Relaxed point defects in InAlSe3 (P61)

Each is one defect in a periodic cell, named by the atoms that it adds and removes. Nearby atoms may have rearranged, and its site needn't be the most stable one. Unless it was free, the lattice is the bulk crystal's, which may come from another functional.

Al in place of one Se atom (Al19In18Se53, charge +3), loosely relaxed in r2SCAN+rVV10:
90
Lattice="10.5125 6.0694 0 0 12.1387 0 0 0 18.7241" pbc="T T T"
Se 1.018 10.525 0.133
Se 1.185 2.087 0.247
Se 4.417 4.272 0.197
Se 8.138 10.315 0.299
Se 7.981 5.997 0.394
Se 0.926 6.083 0.424
Se 4.462 11.88 0.504
Al 0.931 10.25 2.515
Al 0.452 2.403 2.608
Al 4.412 3.914 2.555
Al 8.594 9.863 2.713
Se 2.593 8.562 2.849
Se 6.049 14.377 2.825
In 7.857 5.558 3.058
In 5.124 11.929 3.085
In 1.184 6.382 3.213
Se 5.273 6.051 3.262
Se 9.068 12.163 3.329
Se 1.687 12.432 3.293
Se 9.363 15.641 3.381
Se 2.214 3.889 3.547
Se 6.322 9.58 3.5
Se 8.085 6.347 5.623
Al 5.682 5.956 5.672
Al 2.171 12.12 5.66
Al 9.282 12.101 5.749
Se 4.571 12.249 5.653
Se 1.099 6.49 6.024
In 5.947 10.038 6.234
In 9.321 16.199 6.244
Se 4.441 7.858 6.407
Se 7.895 13.952 6.428
Se 0.974 1.896 6.459
In 2.273 4.23 6.549
Se 1.402 10.047 6.476
Se 4.869 3.919 6.577
Se 8.547 10.028 6.604
Al 4.727 8 8.816
Al 8.211 14.089 8.835
Al 1.193 1.904 8.871
Se 5.576 10.222 9.008
Se 9.039 16.322 9.02
Se 2.014 4.127 9.237
In 1.125 10.085 9.337
In 4.639 4.032 9.45
In 8.171 10.153 9.387
Se 2.45 7.786 9.544
Se 9.393 7.763 9.455
Se 2.596 12.251 9.552
Se 5.937 13.859 9.575
Se 6.048 6.222 9.667
Se 9.574 12.347 9.7
Al 9.422 8.04 11.839
Al 2.472 8.09 11.953
Al 5.976 14.159 11.977
Se 0.975 9.935 12.19
Se 8.01 9.916 12.196
Se 4.492 3.856 12.276
In 2.42 12.077 12.341
Se 1.194 2.299 12.489
In 5.838 6.083 12.475
In 9.366 12.142 12.505
Se 8.515 5.942 12.581
Se 1.517 6.004 12.717
Se 5.034 12.05 12.706
Se 4.662 8.4 12.806
Se 8.158 14.451 12.831
Al 8.235 6.106 14.959
In 1.195 2.097 15.088
Al 1.194 6.214 15.103
Al 4.693 12.253 15.099
Se 5.93 5.798 15.34
Se 9.394 11.869 15.359
Se 2.344 11.962 15.362
In 4.685 8.082 15.597
Se 9.116 8.252 15.631
In 8.141 14.145 15.605
Se 9.536 16.428 15.805
Se 2.411 4.246 15.914
Se 2.085 8.245 15.936
Se 6.008 10.383 15.908
Se 5.536 14.286 15.97
In 9.204 8.124 18.2
Al 9.255 16.285 18.191
Al 2.11 4.224 18.304
Al 5.813 10.122 18.311
Se 4.964 7.925 18.477
Se 8.425 14.084 18.458
In 2.384 8.219 18.714
In 5.822 14.136 18.715

Al in place of one Se atom (Al19In18Se53, charge +5), loosely relaxed in r2SCAN+rVV10:
90
Lattice="10.5125 6.0694 0 0 12.1387 0 0 0 18.7241" pbc="T T T"
Se 4.653 4.36 0.105
Se 8.718 13.992 0.067
Se 1.208 10.294 0.228
Se 8.038 5.768 0.335
Se 1.096 5.8 0.38
Se 4.446 12.063 0.371
In 2.534 8.036 0.61
Al 4.56 4.105 2.54
Se 9.467 8.347 2.605
Al 1.055 10.239 2.688
Se 6.087 14.396 2.728
In 8.174 6.101 3.187
Se 2.535 8.37 3.176
Se 9.111 12.253 3.211
Se 5.512 6.192 3.25
Se 5.848 9.893 3.272
Se 2.034 12.324 3.31
In 4.714 12.251 3.296
Se 2.367 3.862 3.448
Se 9.385 15.948 3.465
In 1.218 6.167 3.635
Al 8.184 10.076 3.64
Al 5.723 5.985 5.669
Al 2.207 12.087 5.731
Al 9.16 12.201 5.658
Se 8.05 6.412 5.956
Se 4.557 12.427 6.023
Se 8.348 9.98 6.105
In 5.674 10.07 6.122
Se 0.955 6.346 6.242
Se 7.789 14.035 6.281
In 9.298 16.266 6.267
In 2.297 4.051 6.365
Se 4.352 7.817 6.422
Se 0.876 1.819 6.452
Se 1.382 10.021 6.55
Se 4.895 3.954 6.564
Al 8.062 14.022 8.668
Al 4.659 7.952 8.82
Al 1.182 1.905 8.858
Se 5.486 10.188 9.002
Se 8.963 16.185 9.072
Se 2.019 4.102 9.161
Se 9.401 12.076 9.24
In 4.622 4.047 9.382
In 1.054 10.069 9.352
Se 5.815 13.796 9.452
Se 9.395 7.731 9.602
Se 2.38 7.766 9.553
Se 6.018 6.242 9.743
In 7.925 9.908 9.655
Se 2.493 12.231 9.667
In 9.398 12.15 11.849
Al 5.894 14.085 11.83
Al 2.353 8.07 11.932
Al 9.498 8.04 12.001
Se 4.482 3.801 12.238
Se 0.877 9.887 12.224
Se 8.077 9.967 12.392
In 2.359 12.019 12.437
Se 1.4 5.878 12.485
In 5.799 6.033 12.523
Se 8.205 14.401 12.47
Se 5.046 11.981 12.616
Se 8.444 6.039 12.803
Se 1.175 2.191 12.852
Se 4.478 8.293 12.974
Al 1.15 5.957 14.839
Al 4.785 12.147 14.999
In 8.119 14.229 15.057
Al 8.153 6.176 15.199
Se 2.487 11.69 15.318
Se 5.852 5.692 15.418
In 1.219 1.828 15.583
Se 9.339 11.871 15.605
Se 2.528 4.181 15.666
In 4.516 7.905 15.663
Se 6.058 10.221 15.805
Se 9.496 16.352 15.809
Se 1.705 8.012 15.92
Se 5.682 14.191 15.906
Se 9.11 8.207 16.085
Al 10.438 13.035 17.36
Al 5.193 10.25 17.96
Al 2.423 4.05 18.054
Al 9.416 16.187 18.229
Se 1.639 1.838 18.408
Se 4.947 7.97 18.45
In 9.587 7.8 18.705
In 5.954 14.143 18.661

Al in place of one Se atom (Al19In18Se53, charge -1), loosely relaxed in r2SCAN+rVV10:
90
Lattice="10.5125 6.0694 0 0 12.1387 0 0 0 18.7241" pbc="T T T"
In 2.31 8.151 0.036
Se 8.056 10.475 0.08
Se 4.575 4.369 0.191
Se 0.968 10.453 0.229
Se 0.963 5.915 0.328
Se 7.92 5.975 0.287
Se 4.403 12.019 0.284
Al 7.991 10.222 2.481
Al 4.591 4.065 2.6
Al 0.961 10.18 2.641
Se 9.5 8.386 2.793
Se 6.046 14.346 2.826
Se 2.454 8.344 2.857
In 1.185 6.061 3.126
In 8.112 6.219 3.065
In 4.648 12.148 3.186
Se 5.489 6.194 3.333
Se 5.822 9.838 3.26
Se 9.044 12.232 3.261
Se 1.945 12.275 3.274
Se 2.421 3.763 3.466
Se 9.255 16.048 3.53
Al 9.385 11.706 5.633
Al 2.203 12.144 5.675
Al 5.725 6.205 5.771
Se 1.142 6.366 5.906
Se 4.516 12.439 5.946
Se 8.08 6.733 5.994
In 2.465 4.16 6.281
In 9.276 16.239 6.303
In 5.934 10.163 6.379
Se 8.084 13.726 6.369
Se 0.944 1.936 6.477
Se 5.101 4.032 6.542
Se 4.28 7.937 6.454
Al 8.559 9.412 6.598
Se 1.362 10.113 6.555
Al 8.284 13.898 8.745
Al 4.604 8.064 8.843
Al 1.346 1.907 8.897
Se 9.003 16.17 9.029
Se 2.155 4.147 9.099
In 8.128 9.717 9.233
Se 5.465 10.173 9.308
In 4.758 4.045 9.36
In 1.136 10.216 9.365
Se 2.312 7.812 9.538
Se 5.994 13.839 9.511
Se 9.544 12.123 9.606
Se 2.769 12.279 9.611
Se 6.015 6.315 9.683
Se 9.738 7.327 9.694
Al 2.405 8.125 11.92
Al 6.051 14.153 11.906
Al 9.599 7.937 11.964
Se 8.087 9.758 12.085
Se 4.566 3.844 12.206
Se 0.978 10.026 12.184
In 9.365 12.039 12.316
In 2.475 12.155 12.407
In 5.835 6.117 12.476
Se 8.483 5.925 12.704
Se 1.51 6.014 12.655
Se 5.118 12.063 12.668
Se 1.24 2.289 12.832
Se 4.583 8.404 12.821
Se 8.243 14.382 12.754
Al 1.205 6.149 15.051
Al 8.207 6.152 15.078
Al 4.786 12.238 15.058
Se 5.877 5.82 15.337
Se 2.471 11.826 15.307
Se 9.402 11.798 15.269
In 1.224 1.957 15.603
In 4.608 8.09 15.604
In 8.21 14.096 15.56
Se 2.553 4.281 15.785
Se 6.049 10.325 15.782
Se 9.532 16.414 15.802
Se 2.002 8.201 15.939
Se 9.119 8.191 15.875
Se 5.614 14.291 15.896
Al 2.296 4.163 18.181
Al 5.743 10.245 18.19
Al 9.224 16.299 18.187
Se 1.454 1.951 18.445
Se 4.899 8.035 18.436
Se 8.451 14.075 18.441
In 9.36 8.157 18.659
In 5.851 14.168 18.719

Al in place of one Se atom (Al19In18Se53, charge -3), loosely relaxed in r2SCAN+rVV10:
90
Lattice="10.5125 6.0694 0 0 12.1387 0 0 0 18.7241" pbc="T T T"
In 2.357 8.145 0.032
Se 1.089 10.49 0.116
Se 8.084 10.518 0.057
In 5.898 14.161 0.073
Se 4.625 4.37 0.204
Se 1.01 5.909 0.324
Se 7.952 5.999 0.253
Se 4.429 12.031 0.303
Al 0.956 10.215 2.528
Al 8.021 10.273 2.471
Al 4.614 4.105 2.625
Se 9.549 8.439 2.706
Se 2.466 8.374 2.811
Se 6.037 14.354 2.882
In 8.227 6.218 3.114
In 1.199 6.102 3.17
Se 5.562 6.211 3.308
Se 5.856 9.887 3.258
In 4.622 12.163 3.294
Se 1.927 12.281 3.259
Se 9.064 12.282 3.25
Se 9.275 16 3.263
Se 2.434 3.799 3.449
Al 9.367 11.605 5.609
Al 5.745 6.352 5.748
Al 2.029 12.071 5.685
Se 1.093 6.362 5.931
Se 8.058 7.026 5.879
Se 4.34 12.456 5.996
In 2.483 4.182 6.306
In 8.566 16.136 6.326
Se 4.224 8.006 6.442
Al 8.469 9.375 6.402
Se 0.933 1.984 6.46
Se 5.131 4.125 6.505
Se 1.026 10.136 6.499
In 5.931 10.327 6.495
Se 7.861 13.202 6.563
Al 4.61 8.081 8.808
Al 8.312 13.739 8.825
Al 1.34 1.867 8.859
Se 2.21 4.078 9.138
In 8.208 9.748 9.068
In 1.038 10.154 9.184
In 4.825 4.019 9.316
Se 8.973 15.946 9.34
Se 5.523 10.146 9.376
Se 2.34 7.808 9.543
Se 6.032 6.317 9.646
Se 2.724 12.199 9.556
Se 5.98 13.791 9.58
Se 9.708 7.355 9.674
Se 9.625 12.033 9.746
Al 2.414 8.147 11.915
Al 6.061 14.178 11.946
Al 9.592 7.954 11.953
Se 4.591 3.874 12.222
Se 8.069 9.73 12.182
Se 0.989 10.012 12.218
In 2.471 12.126 12.312
In 5.88 6.136 12.423
In 9.371 11.98 12.406
Se 8.516 5.916 12.701
Se 1.543 6.028 12.677
Se 5.097 12.093 12.688
Se 1.261 2.269 12.798
Se 4.607 8.402 12.809
Se 8.248 14.34 12.83
Al 1.262 6.161 15.058
Al 8.243 6.158 15.075
Al 4.773 12.258 15.076
Se 5.915 5.834 15.324
Se 2.473 11.83 15.314
Se 9.468 11.801 15.339
In 1.247 1.964 15.572
In 4.651 8.1 15.585
In 8.219 14.09 15.592
Se 2.595 4.279 15.778
Se 6.058 10.35 15.784
Se 9.541 16.412 15.808
Se 2.052 8.21 15.936
Se 9.145 8.209 15.861
Se 5.626 14.283 15.952
Al 2.348 4.165 18.179
Al 5.771 10.273 18.199
Al 9.295 16.339 18.216
Se 1.475 1.97 18.409
Se 4.949 8.053 18.423
Se 8.492 14.113 18.448
In 9.376 8.18 18.657

Al in place of one Se atom (Al19In18Se53, charge +2, atomic moments summing to 0.6 μB), loosely relaxed in r2SCAN+rVV10:
90
Lattice="10.5125 6.0694 0 0 12.1387 0 0 0 18.7241" pbc="T T T"
In 2.357 8.238 0.025
In 5.833 14.137 0.013
Se 1.147 2.077 0.243
Se 4.425 4.264 0.217
Se 7.887 5.971 0.238
Se 0.971 10.523 0.15
Se 8.157 10.279 0.279
Se 0.933 6.07 0.434
Se 4.463 11.879 0.494
Al 0.835 10.276 2.548
Al 0.444 2.395 2.609
Al 4.511 3.97 2.596
Al 8.619 9.894 2.699
Se 6.084 14.354 2.83
Se 2.519 8.597 2.869
In 5.11 11.948 3.09
In 8.176 6.293 3.16
In 1.205 6.362 3.227
Se 5.373 6.078 3.295
Se 9.081 12.218 3.316
Se 1.729 12.439 3.279
Se 9.196 15.948 3.386
Se 2.26 3.877 3.538
Se 6.337 9.608 3.474
Al 2.165 12.086 5.642
Al 5.684 5.929 5.676
Al 9.272 12.11 5.732
Se 4.563 12.215 5.675
Se 7.992 6.398 6.015
Se 1.091 6.462 6.037
In 5.937 9.994 6.216
In 9.256 16.246 6.181
Se 0.961 1.859 6.448
Se 4.405 7.84 6.409
Se 7.894 13.95 6.425
In 2.257 4.19 6.513
Se 1.347 10.036 6.47
Se 4.842 3.885 6.573
Se 8.545 10.028 6.579
Al 4.725 7.98 8.803
Al 8.224 14.067 8.826
Al 1.201 1.876 8.854
Se 5.59 10.194 9.003
Se 9.04 16.281 9.059
Se 2.013 4.097 9.224
In 1.113 10.056 9.317
In 4.644 4.005 9.411
In 8.185 10.119 9.359
Se 9.406 7.737 9.458
Se 2.453 7.769 9.556
Se 2.591 12.217 9.551
Se 5.944 13.828 9.564
Se 6.037 6.203 9.674
Se 9.579 12.314 9.69
Al 9.433 8.023 11.84
Al 2.477 8.078 11.96
Al 5.973 14.135 11.961
Se 0.979 9.916 12.2
Se 8.014 9.894 12.184
Se 4.498 3.834 12.258
In 2.421 12.055 12.341
Se 1.206 2.282 12.489
In 5.839 6.065 12.471
In 9.367 12.119 12.494
Se 8.521 5.924 12.562
Se 1.521 5.99 12.722
Se 5.035 12.028 12.705
Se 4.661 8.381 12.822
Se 8.152 14.423 12.821
Al 8.264 6.089 14.944
In 1.214 2.093 15.091
Al 1.194 6.199 15.109
Al 4.701 12.24 15.1
Se 5.951 5.782 15.319
Se 9.391 11.857 15.345
Se 2.353 11.95 15.364
In 4.685 8.055 15.622
Se 9.137 8.249 15.581
In 8.136 14.135 15.604
Se 9.572 16.396 15.748
Se 2.42 4.241 15.933
Se 2.083 8.228 15.943
Se 6.009 10.363 15.91
Se 5.53 14.276 15.965
Al 9.221 16.315 18.135
In 9.16 8.045 18.16
Al 2.116 4.205 18.332
Al 5.82 10.12 18.32
Se 8.431 14.089 18.425
Se 4.938 7.932 18.49

Al in place of one Se atom (Al19In18Se53, charge +4, atomic moments summing to 0.6 μB), loosely relaxed in r2SCAN+rVV10:
90
Lattice="10.5125 6.0694 0 0 12.1387 0 0 0 18.7241" pbc="T T T"
Se 4.571 4.389 0.133
Se 8.588 14.026 0.107
Se 1.165 10.302 0.221
Se 8.002 5.751 0.325
In 2.539 7.985 0.332
Se 0.967 5.731 0.435
Se 4.448 12.044 0.358
Al 4.516 4.1 2.562
Se 9.443 8.328 2.603
Al 1.072 10.167 2.651
Se 6.03 14.397 2.754
Se 2.548 8.288 3.009
In 8.168 6.061 3.162
Se 9.05 12.238 3.211
Se 5.506 6.171 3.264
Se 5.821 9.87 3.3
In 4.692 12.231 3.28
Se 2.019 12.269 3.31
Se 2.33 3.836 3.47
In 1.179 6.157 3.541
Se 9.4 15.917 3.473
Al 8.159 10.052 3.646
Al 9.153 12.184 5.646
Al 5.723 5.967 5.675
Al 2.204 12.067 5.724
Se 8.053 6.389 5.946
Se 4.548 12.414 6.026
Se 8.343 9.967 6.115
In 5.663 10.058 6.123
Se 0.953 6.357 6.179
In 2.284 4.061 6.338
Se 7.793 14.02 6.298
In 9.307 16.248 6.26
Se 0.879 1.809 6.442
Se 4.348 7.799 6.422
Se 4.883 3.934 6.557
Se 1.389 10.002 6.554
Al 8.079 14.025 8.683
Al 1.185 1.904 8.842
Al 4.666 7.921 8.824
Se 5.489 10.163 9.003
Se 2.018 4.102 9.148
Se 8.985 16.186 9.073
Se 9.415 12.086 9.281
In 4.623 4.039 9.377
In 1.079 10.06 9.353
Se 2.378 7.734 9.545
Se 5.832 13.792 9.458
Se 9.4 7.748 9.596
Se 6.043 6.212 9.711
In 7.927 9.925 9.685
Se 2.501 12.24 9.659
Al 5.912 14.101 11.835
Al 2.44 8.095 11.919
In 9.453 12.182 11.897
Al 9.532 8.047 11.996
Se 4.496 3.815 12.224
Se 0.936 9.895 12.219
Se 8.127 9.988 12.403
In 2.391 12.042 12.443
In 5.829 6.044 12.537
Se 8.217 14.42 12.487
Se 1.439 5.96 12.613
Se 5.072 12.004 12.627
Se 1.207 2.216 12.84
Se 8.496 6.036 12.773
Se 4.609 8.364 12.796
Al 1.131 6.024 14.977
Al 4.82 12.186 15.021
In 8.101 14.261 15.086
Al 8.178 6.161 15.169
Se 2.517 11.694 15.312
Se 5.882 5.733 15.362
In 1.237 1.828 15.58
In 4.564 8.032 15.592
Se 9.276 11.873 15.591
Se 2.493 4.197 15.721
Se 6.189 10.352 15.808
Se 9.524 16.359 15.8
Se 5.643 14.279 15.883
Se 9.133 8.195 16.067
Se 1.645 7.987 16.231
Al 10.263 12.988 17.445
Al 5.269 10.248 17.938
Al 2.332 4.036 18.106
Al 9.4 16.177 18.217
Se 1.623 1.796 18.428
Se 5.085 8.012 18.532
In 9.571 7.765 18.693
In 5.868 14.175 18.652

In in place of one Se atom (Al18In19Se53, charge +1), loosely relaxed in r2SCAN+rVV10:
90
Lattice="10.5125 6.0694 0 0 12.1387 0 0 0 18.7241" pbc="T T T"
In 2.351 8.125 0.029
In 5.792 14.169 0.031
Se 8.058 10.41 0.133
Se 4.371 4.3 0.224
Se 1.019 10.426 0.223
Se 1.049 2.017 0.269
Se 7.913 5.974 0.283
Se 4.399 11.955 0.349
Se 0.857 6.002 0.405
Al 4.537 4.045 2.617
Al 1.052 10.103 2.627
Al 8.338 10.333 2.58
In 10.284 8.45 2.748
Se 6 14.335 2.845
Se 2.661 8.358 2.851
In 4.756 12.049 3.12
In 1.165 6.258 3.205
Se 5.663 6.052 3.275
In 8.565 6.168 3.26
Se 2.039 12.201 3.338
Se 9.018 12.493 3.313
Se 6.143 9.802 3.398
Se 2.283 3.86 3.539
Se 9.409 15.824 3.494
Al 5.811 5.923 5.658
Al 2.324 12.016 5.738
Al 9.259 12.145 5.712
Se 4.664 12.347 5.905
Se 1.076 6.439 6.026
Se 8.1 6.346 6.097
In 5.922 10.063 6.177
In 9.361 16.212 6.268
Se 1.008 1.791 6.4
In 2.293 4.156 6.38
Se 4.498 7.827 6.377
Se 8.53 10.037 6.505
Se 7.918 13.977 6.48
Se 4.889 3.913 6.562
Se 1.459 9.974 6.56
Al 1.213 1.871 8.809
Al 4.778 7.963 8.778
Al 8.246 14.063 8.868
Se 5.604 10.179 9.019
Se 2.031 4.085 9.141
Se 9.099 16.257 9.122
In 1.176 10.029 9.34
In 8.192 10.107 9.32
In 4.655 4.002 9.362
Se 9.421 7.739 9.446
Se 2.506 7.733 9.552
Se 2.588 12.234 9.596
Se 5.959 13.825 9.568
Se 6.073 6.183 9.668
Se 9.589 12.291 9.702
Al 9.423 8.022 11.832
Al 2.481 8.036 11.955
Al 5.955 14.149 11.958
Se 4.459 3.835 12.219
Se 1.004 9.886 12.21
Se 8 9.889 12.163
In 2.394 12.064 12.369
Se 1.183 2.289 12.499
In 5.832 6.041 12.454
In 9.343 12.117 12.498
Se 8.512 5.921 12.568
Se 1.502 5.959 12.724
Se 5.014 12.045 12.686
Se 4.654 8.353 12.819
Se 8.135 14.428 12.823
Al 8.24 6.086 14.956
In 1.144 2.065 15.111
Al 1.165 6.155 15.115
Al 4.686 12.264 15.079
Se 5.926 5.761 15.296
Se 9.354 11.846 15.34
Se 2.337 11.939 15.347
In 4.655 8.04 15.607
Se 9.068 8.26 15.589
In 8.136 14.148 15.624
Se 5.97 10.361 15.818
Se 9.575 16.415 15.772
Se 2.056 8.181 15.943
Se 5.53 14.292 15.946
Se 2.366 4.196 15.961
In 9.094 8.099 18.175
Al 5.735 10.197 18.222
Al 9.253 16.347 18.174
Al 2.05 4.111 18.375
Se 4.943 7.966 18.436
Se 8.392 14.139 18.435

In in place of one Se atom (Al18In19Se53, charge +3), relaxed in r2SCAN+rVV10:
90
Lattice="10.5125 6.0694 0 0 12.1387 0 0 0 18.7241" pbc="T T T"
Se 1.201 2.027 0.18
Se 4.416 4.289 0.181
Se 1.048 10.471 0.158
Se 8.115 10.305 0.261
Se 0.906 6.025 0.416
Se 8.014 5.981 0.402
Se 4.447 11.918 0.449
Al 4.439 3.956 2.543
Al 1.007 10.17 2.538
In 0.21 2.353 2.75
Al 8.328 10.019 2.675
Se 2.626 8.452 2.844
Se 6.026 14.377 2.827
In 7.905 5.528 3.068
In 4.876 12.033 3.115
In 1.189 6.315 3.212
Se 5.343 6.075 3.251
Se 9.046 12.2 3.332
Se 1.86 12.303 3.33
Se 9.422 15.628 3.42
Se 6.13 9.677 3.484
Se 2.286 3.907 3.594
Se 8.126 6.335 5.636
Al 5.719 5.973 5.671
Al 2.229 12.087 5.734
Al 9.26 12.098 5.761
Se 4.608 12.334 5.776
Se 1.073 6.477 6.022
In 5.91 10.083 6.264
In 9.351 16.19 6.281
Se 0.987 1.877 6.432
Se 4.461 7.862 6.416
Se 7.896 13.961 6.437
In 2.3 4.226 6.514
Se 1.435 10.016 6.522
Se 4.903 3.943 6.583
Se 8.511 10.014 6.573
Al 4.734 7.996 8.829
Al 8.211 14.084 8.843
Al 1.195 1.906 8.851
Se 5.568 10.221 9.041
Se 9.049 16.313 9.043
Se 2.025 4.124 9.208
In 4.651 4.035 9.441
In 1.138 10.078 9.362
In 8.165 10.142 9.382
Se 9.399 7.765 9.451
Se 2.458 7.774 9.554
Se 2.589 12.259 9.564
Se 5.936 13.853 9.571
Se 6.064 6.222 9.669
Se 9.574 12.331 9.685
Al 9.429 8.039 11.838
Al 2.482 8.08 11.959
Al 5.976 14.157 11.973
Se 0.986 9.925 12.201
Se 8.008 9.909 12.194
Se 4.494 3.856 12.263
In 2.418 12.079 12.359
Se 1.195 2.3 12.493
In 5.848 6.076 12.473
In 9.364 12.134 12.495
Se 8.526 5.936 12.578
Se 1.516 5.996 12.706
Se 5.035 12.049 12.699
Se 4.671 8.392 12.809
Se 8.164 14.446 12.818
Al 8.243 6.097 14.957
In 1.185 2.095 15.099
Al 1.196 6.197 15.091
Al 4.696 12.264 15.09
Se 5.937 5.787 15.335
Se 9.394 11.866 15.352
Se 2.348 11.961 15.354
In 4.69 8.072 15.592
Se 9.098 8.255 15.611
In 8.15 14.145 15.597
Se 9.554 16.424 15.807
Se 2.42 4.24 15.903
Se 2.088 8.223 15.935
Se 6.005 10.384 15.884
Se 5.545 14.299 15.95
In 9.229 8.103 18.176
Al 9.282 16.27 18.195
Al 2.104 4.172 18.293
Al 5.774 10.143 18.28
Se 4.972 7.931 18.463
Se 8.424 14.08 18.459
In 2.381 8.149 18.704
In 5.821 14.153 18.701

In in place of one Se atom (Al18In19Se53, charge -1), loosely relaxed in r2SCAN+rVV10:
90
Lattice="10.5125 6.0694 0 0 12.1387 0 0 0 18.7241" pbc="T T T"
In 5.852 14.157 0.001
Se 8.072 10.472 0.1
Se 4.58 4.361 0.181
Se 0.986 10.474 0.174
Se 0.97 5.943 0.264
Se 7.926 5.966 0.308
Se 4.412 12.003 0.279
Al 7.997 10.224 2.504
Al 4.568 4.052 2.589
Al 0.969 10.179 2.58
Se 2.492 8.362 2.782
Se 9.475 8.37 2.841
Se 6.026 14.335 2.828
In 1.22 6.079 3.028
In 8.12 6.162 3.122
In 4.623 12.145 3.197
Se 1.929 12.276 3.25
Se 9.071 12.275 3.19
Se 5.472 6.167 3.324
Se 5.824 9.846 3.275
Se 2.381 3.759 3.425
Se 9.295 15.992 3.469
Al 9.479 12.009 5.566
Al 2.159 12.137 5.653
Al 5.704 6.089 5.754
Se 1.258 6.492 5.819
Se 4.459 12.439 5.948
Se 8.054 6.496 5.993
In 2.382 4.174 6.254
In 5.926 10.189 6.343
In 9.242 16.253 6.307
Se 4.358 7.91 6.449
Se 8.036 13.829 6.367
Se 0.904 1.934 6.467
Se 4.993 3.956 6.53
Se 1.33 10.11 6.549
In 8.727 9.765 6.752
Al 4.597 8.025 8.837
Al 8.267 13.934 8.769
Al 1.288 1.92 8.889
Se 2.084 4.163 9.091
Se 9.011 16.174 9.091
In 4.691 4.021 9.346
Se 5.402 10.149 9.347
In 8.016 9.68 9.443
In 1.128 10.203 9.361
Se 2.299 7.797 9.522
Se 5.97 13.833 9.504
Se 9.475 12.113 9.615
Se 2.72 12.299 9.612
Se 5.997 6.267 9.67
Se 9.684 7.347 9.727
Al 2.417 8.118 11.906
Al 6.032 14.146 11.899
Al 9.596 7.929 12.006
Se 4.532 3.826 12.198
Se 8.09 9.762 12.209
Se 0.993 10.012 12.188
In 9.368 12.066 12.342
In 2.466 12.153 12.412
In 5.823 6.085 12.465
Se 1.511 6.011 12.64
Se 8.475 5.918 12.715
Se 5.106 12.055 12.664
Se 1.239 2.288 12.848
Se 4.6 8.388 12.798
Se 8.219 14.392 12.758
Al 1.222 6.153 15.04
Al 8.198 6.147 15.089
Al 4.783 12.24 15.057
Se 5.868 5.807 15.327
Se 2.471 11.824 15.314
Se 9.416 11.817 15.273
In 1.217 1.95 15.623
In 4.631 8.094 15.582
In 8.202 14.104 15.572
Se 2.557 4.274 15.769
Se 6.064 10.334 15.771
Se 9.528 16.413 15.8
Se 2.025 8.216 15.895
Se 9.113 8.179 15.904
Se 5.607 14.292 15.897
Al 2.306 4.172 18.163
Al 5.765 10.243 18.18
Al 9.226 16.302 18.188
Se 4.925 8.031 18.408
Se 8.451 14.075 18.438
Se 1.453 1.967 18.454
In 9.358 8.143 18.703
In 2.335 8.178 18.705

In in place of one Se atom (Al18In19Se53, charge -3), relaxed in r2SCAN+rVV10:
90
Lattice="10.5125 6.0694 0 0 12.1387 0 0 0 18.7241" pbc="T T T"
In 2.396 8.258 0.077
In 5.829 14.073 0.116
Se 4.657 4.348 0.24
Se 8.175 10.424 0.236
Se 0.909 10.484 0.22
Se 1.089 5.99 0.295
In 9.622 7.885 0.482
In 7.919 5.862 2.528
Al 4.436 3.854 2.607
Al 8.276 10.086 2.63
Al 0.763 10.22 2.64
In 4.133 11.604 2.813
Se 5.719 14.035 2.827
Se 2.452 8.519 2.914
In 1.239 6.181 3.117
Se 5.29 5.97 3.321
Se 9.086 12.245 3.295
Se 2.198 3.743 3.445
Se 6.098 9.645 3.38
Se 1.265 12.467 3.397
Se 9.118 15.654 3.352
In 9.417 7.88 3.699
Al 2.151 12.099 5.63
Al 5.794 6.023 5.652
Al 9.319 12.102 5.683
Se 1.123 6.416 6.021
In 5.824 10.22 5.993
Se 4.431 12.417 6.026
In 9.236 16.287 6.001
In 2.353 4.127 6.216
Se 8.054 6.449 6.179
Se 4.491 7.915 6.404
Se 7.974 13.958 6.443
Se 0.98 1.887 6.546
Se 1.301 10.061 6.508
Se 4.947 3.981 6.57
Se 8.425 10.092 6.572
Al 4.786 8.068 8.788
Al 8.273 14.11 8.83
Al 1.296 2.007 8.919
Se 2.111 4.215 9.145
Se 5.593 10.26 9.067
Se 9.045 16.314 9.106
In 1.115 10.159 9.322
In 4.708 4.081 9.359
In 8.165 10.144 9.352
Se 2.495 7.865 9.507
Se 5.984 13.878 9.543
Se 9.52 7.845 9.597
Se 6.087 6.294 9.695
Se 2.585 12.321 9.701
Se 9.606 12.331 9.669
Al 2.513 8.144 11.905
Al 6.009 14.151 11.946
Al 9.532 8.134 11.998
Se 4.557 3.88 12.185
Se 1.004 9.952 12.171
Se 8.031 9.965 12.203
In 5.911 6.109 12.499
In 2.385 12.162 12.497
In 9.411 12.167 12.467
Se 1.558 6.059 12.625
Se 8.58 6.034 12.664
Se 5.057 12.067 12.654
Se 1.204 2.348 12.84
Se 4.676 8.405 12.808
Se 8.187 14.452 12.791
Al 1.326 6.237 15.041
Al 8.373 6.153 15.1
Al 4.829 12.169 15.099
Se 2.48 11.833 15.248
Se 6.011 5.803 15.274
Se 9.521 11.847 15.278
In 8.16 14.061 15.62
In 1.277 2.009 15.718
Se 2.646 4.368 15.715
In 4.741 8.064 15.66
Se 6.211 10.279 15.735
Se 9.606 16.29 15.709
Se 2.137 8.283 15.911
Se 5.582 14.27 15.877
Se 9.212 8.112 16.061
Al 2.443 4.229 18.12
Al 9.193 16.165 18.095
Al 5.97 10.216 18.179
Se 1.813 2.007 18.332
Se 8.442 13.935 18.411
Se 4.984 8.034 18.457
Se 7.699 5.704 18.612
Se 4.401 11.884 18.658
